Relaxed structures from a DFT study of NHNH adsorbed on Ru(0001)

They can include metastable forms and reference structures, such as a clean host or a free molecule. Learned potentials proposed many of the starting structures, and made any amorphous part.

A slab (H2N2Ru64), relaxed in rev-vdW-DF2 with the first 32 atoms held:
68
Lattice="10.8425 0 0 -5.4212 9.3898 0 0 0 22.5" pbc="T T F"
Ru 0 1.565 6
Ru 2.711 1.565 6
Ru 5.421 1.565 6
Ru 8.132 1.565 6
Ru -1.355 3.912 6
Ru 1.355 3.912 6
Ru 4.066 3.912 6
Ru 6.777 3.912 6
Ru -2.711 6.26 6
Ru 0 6.26 6
Ru 2.711 6.26 6
Ru 5.421 6.26 6
Ru -4.066 8.607 6
Ru -1.355 8.607 6
Ru 1.355 8.607 6
Ru 4.066 8.607 6
Ru 1.355 0.783 8.138
Ru 4.066 0.783 8.138
Ru 6.777 0.783 8.138
Ru 9.487 0.783 8.138
Ru 0 3.13 8.138
Ru 2.711 3.13 8.138
Ru 5.421 3.13 8.138
Ru 8.132 3.13 8.138
Ru -1.355 5.477 8.138
Ru 1.355 5.477 8.138
Ru 4.066 5.477 8.138
Ru 6.777 5.477 8.138
Ru -2.711 7.825 8.138
Ru 0 7.825 8.138
Ru 2.711 7.825 8.138
Ru 5.421 7.825 8.138
Ru 0 1.569 10.265
Ru 2.721 1.565 10.269
Ru 5.429 1.56 10.266
Ru 8.143 1.564 10.265
Ru -1.343 3.9 10.266
Ru 1.359 3.907 10.252
Ru 4.08 3.908 10.266
Ru 6.783 3.906 10.275
Ru -2.708 6.255 10.271
Ru 0.014 6.258 10.269
Ru 2.72 6.264 10.263
Ru 5.428 6.256 10.269
Ru -4.061 8.6 10.271
Ru -1.348 8.602 10.268
Ru 1.362 8.604 10.265
Ru 4.07 8.605 10.275
Ru 1.352 0.73 12.31
Ru 4.081 0.765 12.328
Ru 6.78 0.782 12.333
Ru 9.481 0.782 12.335
Ru 5.421 3.121 12.327
Ru 8.129 3.119 12.334
Ru -1.392 5.496 12.312
Ru 4.092 5.491 12.326
Ru 6.767 5.469 12.331
Ru -2.709 7.823 12.324
Ru -0.005 7.842 12.329
Ru 2.705 7.824 12.327
Ru 5.416 7.814 12.332
Ru 2.739 3.105 12.372
Ru 1.355 5.508 12.372
Ru 0.007 3.127 12.471
N 1.5 3.193 14.022
N 0.808 4.394 14.023
H 1.379 2.626 14.87
H 0.264 4.575 14.876

A slab (H2N2Ru64), relaxed in rev-vdW-DF2 with the first 32 atoms held:
68
Lattice="10.8425 0 0 -5.4212 9.3898 0 0 0 22.5" pbc="T T F"
Ru 0 1.565 6
Ru 2.711 1.565 6
Ru 5.421 1.565 6
Ru 8.132 1.565 6
Ru -1.355 3.912 6
Ru 1.355 3.912 6
Ru 4.066 3.912 6
Ru 6.777 3.912 6
Ru -2.711 6.26 6
Ru 0 6.26 6
Ru 2.711 6.26 6
Ru 5.421 6.26 6
Ru -4.066 8.607 6
Ru -1.355 8.607 6
Ru 1.355 8.607 6
Ru 4.066 8.607 6
Ru 1.355 0.783 8.138
Ru 4.066 0.783 8.138
Ru 6.777 0.783 8.138
Ru 9.487 0.783 8.138
Ru 0 3.13 8.138
Ru 2.711 3.13 8.138
Ru 5.421 3.13 8.138
Ru 8.132 3.13 8.138
Ru -1.355 5.477 8.138
Ru 1.355 5.477 8.138
Ru 4.066 5.477 8.138
Ru 6.777 5.477 8.138
Ru -2.711 7.825 8.138
Ru 0 7.825 8.138
Ru 2.711 7.825 8.138
Ru 5.421 7.825 8.138
Ru 0.004 1.562 10.275
Ru 2.715 1.558 10.271
Ru 5.428 1.56 10.268
Ru 8.139 1.562 10.265
Ru -1.344 3.911 10.265
Ru 1.355 3.916 10.265
Ru 4.076 3.913 10.269
Ru 6.784 3.908 10.266
Ru 0.012 6.248 10.266
Ru -2.704 6.253 10.275
Ru 2.714 6.255 10.252
Ru 5.436 6.255 10.265
Ru -4.06 8.603 10.269
Ru -1.352 8.602 10.271
Ru 1.369 8.605 10.269
Ru 4.076 8.612 10.262
Ru 1.35 0.771 12.332
Ru 4.068 0.78 12.324
Ru 6.772 0.8 12.329
Ru 9.481 0.781 12.327
Ru -0.006 3.129 12.335
Ru 2.707 3.078 12.311
Ru 5.437 3.113 12.328
Ru 8.135 3.129 12.333
Ru -1.358 5.467 12.334
Ru 6.776 5.469 12.327
Ru -2.72 7.816 12.331
Ru -0.037 7.844 12.313
Ru 5.447 7.838 12.326
Ru 4.094 5.452 12.371
Ru 2.71 7.856 12.372
Ru 1.363 5.475 12.471
N 2.855 5.541 14.021
N 2.164 6.742 14.023
H 2.737 4.976 14.871
H 1.623 6.924 14.877

A slab (H2N2Ru64), relaxed in rev-vdW-DF2 with the first 32 atoms held:
68
Lattice="10.8425 0 0 -5.4212 9.3898 0 0 0 22.5" pbc="T T F"
Ru 0 1.565 6
Ru 2.711 1.565 6
Ru 5.421 1.565 6
Ru 8.132 1.565 6
Ru -1.355 3.912 6
Ru 1.355 3.912 6
Ru 4.066 3.912 6
Ru 6.777 3.912 6
Ru -2.711 6.26 6
Ru 0 6.26 6
Ru 2.711 6.26 6
Ru 5.421 6.26 6
Ru -4.066 8.607 6
Ru -1.355 8.607 6
Ru 1.355 8.607 6
Ru 4.066 8.607 6
Ru 1.355 0.783 8.138
Ru 4.066 0.783 8.138
Ru 6.777 0.783 8.138
Ru 9.487 0.783 8.138
Ru 0 3.13 8.138
Ru 2.711 3.13 8.138
Ru 5.421 3.13 8.138
Ru 8.132 3.13 8.138
Ru -1.355 5.477 8.138
Ru 1.355 5.477 8.138
Ru 4.066 5.477 8.138
Ru 6.777 5.477 8.138
Ru -2.711 7.825 8.138
Ru 0 7.825 8.138
Ru 2.711 7.825 8.138
Ru 5.421 7.825 8.138
Ru 0.008 1.56 10.266
Ru 2.722 1.564 10.265
Ru 5.421 1.569 10.265
Ru 8.142 1.566 10.269
Ru -1.341 3.908 10.266
Ru 1.362 3.906 10.275
Ru 4.078 3.9 10.266
Ru 6.78 3.907 10.252
Ru -2.701 6.264 10.263
Ru 0.006 6.256 10.269
Ru 2.714 6.255 10.271
Ru 5.435 6.258 10.269
Ru -4.059 8.604 10.265
Ru -1.352 8.605 10.275
Ru 1.36 8.6 10.271
Ru 4.073 8.602 10.268
Ru 6.773 0.73 12.311
Ru 1.358 0.782 12.333
Ru 4.06 0.782 12.335
Ru 9.503 0.765 12.328
Ru 0 3.121 12.327
Ru 2.708 3.12 12.334
Ru -1.329 5.491 12.326
Ru 1.345 5.469 12.331
Ru 4.029 5.497 12.312
Ru -2.717 7.824 12.327
Ru -0.005 7.814 12.332
Ru 2.712 7.823 12.324
Ru 5.417 7.843 12.329
Ru 8.16 3.105 12.372
Ru 6.776 5.508 12.372
Ru 5.428 3.128 12.471
N 6.921 3.194 14.022
N 6.23 4.394 14.024
H 6.801 2.627 14.871
H 5.685 4.575 14.876
